Relaxed crystal structures

NaFe4Al8 (I4/mmm), relaxed in r2SCAN:
{"group": "I4/mmm", "cell": {"a": 8.698, "c": 5.041}, "sites": [["Na", "2a", 0, 0, 0], ["Fe", "8f", 0.25, 0.25, 0.25], ["Al", "8i", 0.3327, 0, 0], ["Al", "8j", 0.274, 0.5, 0]]}

Mn4FeAl8 (Immm), no spin, relaxed in r2SCAN:
{"group": "Immm", "cell": {"a": 2.88, "b": 3.061, "c": 37.082}, "sites": [["Mn", "4i", 0, 0, 0.0748], ["Mn", "4i", 0, 0, 0.3087], ["Fe", "2a", 0, 0, 0], ["Al", "4i", 0, 0, 0.1559], ["Al", "4i", 0, 0, 0.2269], ["Al", "4i", 0, 0, 0.3902], ["Al", "4i", 0, 0, 0.4635]]}

MnFe4Al8 (I4/mmm), relaxed in r2SCAN:
{"group": "I4/mmm", "cell": {"a": 2.936, "c": 37.805}, "sites": [["Mn", "2a", 0, 0, 0], ["Fe", "4e", 0, 0, 0.3818], ["Fe", "4e", 0, 0, 0.3056], ["Al", "4e", 0, 0, 0.4594], ["Al", "4e", 0, 0, 0.087], ["Al", "4e", 0, 0, 0.1569], ["Al", "4e", 0, 0, 0.2271]]}
